Relaxed structures from a DFT study of a single Cu adatom on Ti(0001) under 3% of biaxial tension

They can include metastable forms and reference structures, such as a clean host or a free molecule. Learned potentials proposed many of the starting structures, and made any amorphous part.

A clean slab (Ti64, net moment 0.5 μB), relaxed in r2SCAN+rVV10 with the first 32 atoms held:
64
Lattice="12.0634 0 0 6.0317 10.4472 0 0 0 22.4" pbc="T T F"
Ti 0 0 2
Ti 3.016 0 2
Ti 6.032 0 2
Ti 9.047 0 2
Ti 1.508 2.612 2
Ti 4.524 2.612 2
Ti 7.54 2.612 2
Ti 10.555 2.612 2
Ti 3.016 5.224 2
Ti 6.032 5.224 2
Ti 9.047 5.224 2
Ti 12.063 5.224 2
Ti 4.524 7.835 2
Ti 7.54 7.835 2
Ti 10.555 7.835 2
Ti 13.571 7.835 2
Ti 3.016 1.741 4.313
Ti 6.032 1.741 4.313
Ti 9.047 1.741 4.313
Ti 12.063 1.741 4.313
Ti 4.524 4.353 4.313
Ti 7.54 4.353 4.313
Ti 10.555 4.353 4.313
Ti 13.571 4.353 4.313
Ti 6.032 6.965 4.313
Ti 9.047 6.965 4.313
Ti 12.063 6.965 4.313
Ti 15.079 6.965 4.313
Ti 7.54 9.577 4.313
Ti 10.555 9.577 4.313
Ti 13.571 9.577 4.313
Ti 16.587 9.577 4.313
Ti 0 0 6.744
Ti 3.016 0 6.744
Ti 6.032 0 6.744
Ti 9.047 0 6.744
Ti 1.508 2.612 6.744
Ti 4.524 2.612 6.744
Ti 7.54 2.612 6.744
Ti 10.555 2.612 6.744
Ti 3.016 5.224 6.744
Ti 6.032 5.224 6.744
Ti 9.047 5.224 6.744
Ti 12.063 5.224 6.744
Ti 4.524 7.835 6.744
Ti 7.54 7.835 6.744
Ti 10.555 7.835 6.744
Ti 13.571 7.835 6.744
Ti 3.016 1.741 8.91
Ti 6.032 1.741 8.91
Ti 9.047 1.741 8.91
Ti 12.063 1.741 8.91
Ti 4.524 4.353 8.91
Ti 7.54 4.353 8.91
Ti 10.555 4.353 8.91
Ti 13.571 4.353 8.91
Ti 6.032 6.965 8.91
Ti 9.047 6.965 8.91
Ti 12.063 6.965 8.91
Ti 15.079 6.965 8.91
Ti 7.54 9.577 8.91
Ti 10.555 9.577 8.91
Ti 13.571 9.577 8.91
Ti 16.587 9.577 8.91

A clean slab (Ti64, net moment 8.4 μB), relaxed in PBEsol with the first 32 atoms held:
64
Lattice="11.9525 0 0 5.9763 10.3512 0 0 0 22.1941" pbc="T T F"
Ti 0 0 1.982
Ti 2.988 0 1.982
Ti 5.976 0 1.982
Ti 8.964 0 1.982
Ti 1.494 2.588 1.982
Ti 4.482 2.588 1.982
Ti 7.47 2.588 1.982
Ti 10.458 2.588 1.982
Ti 2.988 5.176 1.982
Ti 5.976 5.176 1.982
Ti 8.964 5.176 1.982
Ti 11.953 5.176 1.982
Ti 4.482 7.763 1.982
Ti 7.47 7.763 1.982
Ti 10.458 7.763 1.982
Ti 13.447 7.763 1.982
Ti 2.988 1.725 4.273
Ti 5.976 1.725 4.273
Ti 8.964 1.725 4.273
Ti 11.953 1.725 4.273
Ti 4.482 4.313 4.273
Ti 7.47 4.313 4.273
Ti 10.458 4.313 4.273
Ti 13.447 4.313 4.273
Ti 5.976 6.901 4.273
Ti 8.964 6.901 4.273
Ti 11.953 6.901 4.273
Ti 14.941 6.901 4.273
Ti 7.47 9.489 4.273
Ti 10.458 9.489 4.273
Ti 13.447 9.489 4.273
Ti 16.435 9.489 4.273
Ti 0 0 6.601
Ti 2.988 0 6.601
Ti 5.976 0 6.601
Ti 8.964 0 6.601
Ti 1.494 2.588 6.601
Ti 4.482 2.588 6.601
Ti 7.47 2.588 6.601
Ti 10.458 2.588 6.601
Ti 2.988 5.176 6.601
Ti 5.976 5.176 6.601
Ti 8.964 5.176 6.601
Ti 11.953 5.176 6.601
Ti 4.482 7.763 6.601
Ti 7.47 7.763 6.601
Ti 10.458 7.763 6.601
Ti 13.447 7.763 6.601
Ti 2.988 1.725 8.694
Ti 5.976 1.725 8.694
Ti 8.964 1.725 8.694
Ti 11.953 1.725 8.694
Ti 4.482 4.313 8.694
Ti 7.47 4.313 8.694
Ti 10.458 4.313 8.694
Ti 13.447 4.313 8.694
Ti 5.976 6.901 8.694
Ti 8.964 6.901 8.694
Ti 11.953 6.901 8.694
Ti 14.941 6.901 8.694
Ti 7.47 9.489 8.694
Ti 10.458 9.489 8.694
Ti 13.447 9.489 8.694
Ti 16.435 9.489 8.694

A clean slab (Ti64, net moment 8.3 μB), relaxed in PBEsol with the first 32 atoms held:
64
Lattice="11.9525 0 0 5.9763 10.3512 0 0 0 22.1941" pbc="T T F"
Ti 0 0 1.982
Ti 2.988 0 1.982
Ti 5.976 0 1.982
Ti 8.964 0 1.982
Ti 1.494 2.588 1.982
Ti 4.482 2.588 1.982
Ti 7.47 2.588 1.982
Ti 10.458 2.588 1.982
Ti 2.988 5.176 1.982
Ti 5.976 5.176 1.982
Ti 8.964 5.176 1.982
Ti 11.953 5.176 1.982
Ti 4.482 7.763 1.982
Ti 7.47 7.763 1.982
Ti 10.458 7.763 1.982
Ti 13.447 7.763 1.982
Ti 2.988 1.725 4.273
Ti 5.976 1.725 4.273
Ti 8.964 1.725 4.273
Ti 11.953 1.725 4.273
Ti 4.482 4.313 4.273
Ti 7.47 4.313 4.273
Ti 10.458 4.313 4.273
Ti 13.447 4.313 4.273
Ti 5.976 6.901 4.273
Ti 8.964 6.901 4.273
Ti 11.953 6.901 4.273
Ti 14.941 6.901 4.273
Ti 7.47 9.489 4.273
Ti 10.458 9.489 4.273
Ti 13.447 9.489 4.273
Ti 16.435 9.489 4.273
Ti 0 0 6.601
Ti 2.988 0 6.601
Ti 5.976 0 6.601
Ti 8.964 0 6.601
Ti 1.494 2.588 6.601
Ti 4.482 2.588 6.601
Ti 7.47 2.588 6.601
Ti 10.458 2.588 6.601
Ti 2.988 5.176 6.601
Ti 5.976 5.176 6.601
Ti 8.964 5.176 6.601
Ti 11.953 5.176 6.601
Ti 4.482 7.763 6.601
Ti 7.47 7.763 6.601
Ti 10.458 7.763 6.601
Ti 13.447 7.763 6.601
Ti 2.988 1.725 8.694
Ti 5.976 1.725 8.694
Ti 8.964 1.725 8.694
Ti 11.953 1.725 8.694
Ti 4.482 4.313 8.694
Ti 7.47 4.313 8.694
Ti 10.458 4.313 8.694
Ti 13.447 4.313 8.694
Ti 5.976 6.901 8.694
Ti 8.964 6.901 8.694
Ti 11.953 6.901 8.694
Ti 14.941 6.901 8.694
Ti 7.47 9.489 8.694
Ti 10.458 9.489 8.694
Ti 13.447 9.489 8.694
Ti 16.435 9.489 8.694

A clean slab (Ti64, net moment 2.9 μB), relaxed in RPBE with the first 32 atoms held:
64
Lattice="12.2237 0 0 6.1118 10.586 0 0 0 22.6977" pbc="T T F"
Ti 0 0 2.027
Ti 3.056 0 2.027
Ti 6.112 0 2.027
Ti 9.168 0 2.027
Ti 1.528 2.647 2.027
Ti 4.584 2.647 2.027
Ti 7.64 2.647 2.027
Ti 10.696 2.647 2.027
Ti 3.056 5.293 2.027
Ti 6.112 5.293 2.027
Ti 9.168 5.293 2.027
Ti 12.224 5.293 2.027
Ti 4.584 7.939 2.027
Ti 7.64 7.939 2.027
Ti 10.696 7.939 2.027
Ti 13.752 7.939 2.027
Ti 3.056 1.764 4.37
Ti 6.112 1.764 4.37
Ti 9.168 1.764 4.37
Ti 12.224 1.764 4.37
Ti 4.584 4.411 4.37
Ti 7.64 4.411 4.37
Ti 10.696 4.411 4.37
Ti 13.752 4.411 4.37
Ti 6.112 7.057 4.37
Ti 9.168 7.057 4.37
Ti 12.224 7.057 4.37
Ti 15.28 7.057 4.37
Ti 7.64 9.704 4.37
Ti 10.696 9.704 4.37
Ti 13.752 9.704 4.37
Ti 16.808 9.704 4.37
Ti 0 0 6.762
Ti 3.056 0 6.762
Ti 6.112 0 6.762
Ti 9.168 0 6.762
Ti 1.528 2.647 6.762
Ti 4.584 2.647 6.762
Ti 7.64 2.647 6.762
Ti 10.696 2.647 6.762
Ti 3.056 5.293 6.762
Ti 6.112 5.293 6.762
Ti 9.168 5.293 6.762
Ti 12.224 5.293 6.762
Ti 4.584 7.939 6.762
Ti 7.64 7.939 6.762
Ti 10.696 7.939 6.762
Ti 13.752 7.939 6.762
Ti 3.056 1.764 8.923
Ti 6.112 1.764 8.923
Ti 9.168 1.764 8.923
Ti 12.224 1.764 8.923
Ti 4.584 4.411 8.923
Ti 7.64 4.411 8.923
Ti 10.696 4.411 8.923
Ti 13.752 4.411 8.923
Ti 6.112 7.057 8.923
Ti 9.168 7.057 8.923
Ti 12.224 7.057 8.923
Ti 15.28 7.057 8.923
Ti 7.64 9.704 8.923
Ti 10.696 9.704 8.923
Ti 13.752 9.704 8.923
Ti 16.808 9.704 8.923

A clean slab (Ti64, net moment 3 μB), relaxed in RPBE with the first 32 atoms held:
64
Lattice="12.2237 0 0 6.1118 10.586 0 0 0 22.6977" pbc="T T F"
Ti 0 0 2.027
Ti 3.056 0 2.027
Ti 6.112 0 2.027
Ti 9.168 0 2.027
Ti 1.528 2.647 2.027
Ti 4.584 2.647 2.027
Ti 7.64 2.647 2.027
Ti 10.696 2.647 2.027
Ti 3.056 5.293 2.027
Ti 6.112 5.293 2.027
Ti 9.168 5.293 2.027
Ti 12.224 5.293 2.027
Ti 4.584 7.939 2.027
Ti 7.64 7.939 2.027
Ti 10.696 7.939 2.027
Ti 13.752 7.939 2.027
Ti 3.056 1.764 4.37
Ti 6.112 1.764 4.37
Ti 9.168 1.764 4.37
Ti 12.224 1.764 4.37
Ti 4.584 4.411 4.37
Ti 7.64 4.411 4.37
Ti 10.696 4.411 4.37
Ti 13.752 4.411 4.37
Ti 6.112 7.057 4.37
Ti 9.168 7.057 4.37
Ti 12.224 7.057 4.37
Ti 15.28 7.057 4.37
Ti 7.64 9.704 4.37
Ti 10.696 9.704 4.37
Ti 13.752 9.704 4.37
Ti 16.808 9.704 4.37
Ti 0 0 6.762
Ti 3.056 0 6.762
Ti 6.112 0 6.762
Ti 9.168 0 6.762
Ti 1.528 2.647 6.762
Ti 4.584 2.647 6.762
Ti 7.64 2.647 6.762
Ti 10.696 2.647 6.762
Ti 3.056 5.293 6.762
Ti 6.112 5.293 6.762
Ti 9.168 5.293 6.762
Ti 12.224 5.293 6.762
Ti 4.584 7.939 6.762
Ti 7.64 7.939 6.762
Ti 10.696 7.939 6.762
Ti 13.752 7.939 6.762
Ti 3.056 1.764 8.923
Ti 6.112 1.764 8.923
Ti 9.168 1.764 8.923
Ti 12.224 1.764 8.923
Ti 4.584 4.411 8.923
Ti 7.64 4.411 8.923
Ti 10.696 4.411 8.923
Ti 13.752 4.411 8.923
Ti 6.112 7.057 8.923
Ti 9.168 7.057 8.923
Ti 12.224 7.057 8.923
Ti 15.28 7.057 8.923
Ti 7.64 9.704 8.923
Ti 10.696 9.704 8.923
Ti 13.752 9.704 8.923
Ti 16.808 9.704 8.923
